Relaxed structures from a DFT study of a free-standing 0.47 nm diameter [111] nanowire of Ag (Fm-3m); 7 atoms per repeat

They can include metastable forms, forms that only their symmetry keeps from distorting, and reference structures, such as a clean host or a free molecule. Many lattices were held, and may come from another functional.

A wire (7 Ag atoms), relaxed in PBEsol:
7
Lattice="7.1102 0 0 0 14.4 0 0 -7.2 12.4708" pbc="T F F"
Ag 2.408 2.77 4.9
Ag 4.718 4.344 4.857
Ag 0.005 3.6 6.235
Ag 2.402 5.162 6.183
Ag 4.718 2.038 6.287
Ag 2.402 2.856 7.614
Ag 4.711 4.431 7.571

A wire (7 Ag atoms, spin-polarized), relaxed in r2SCAN:
7
Lattice="7.1102 0 0 0 14.4 0 0 -7.2 12.4708" pbc="T F F"
Ag 2.392 2.806 4.86
Ag 4.718 4.394 4.86
Ag 4.718 2.012 6.235
Ag 0 3.6 6.235
Ag 2.392 5.188 6.235
Ag 2.392 2.806 7.61
Ag 4.718 4.394 7.61
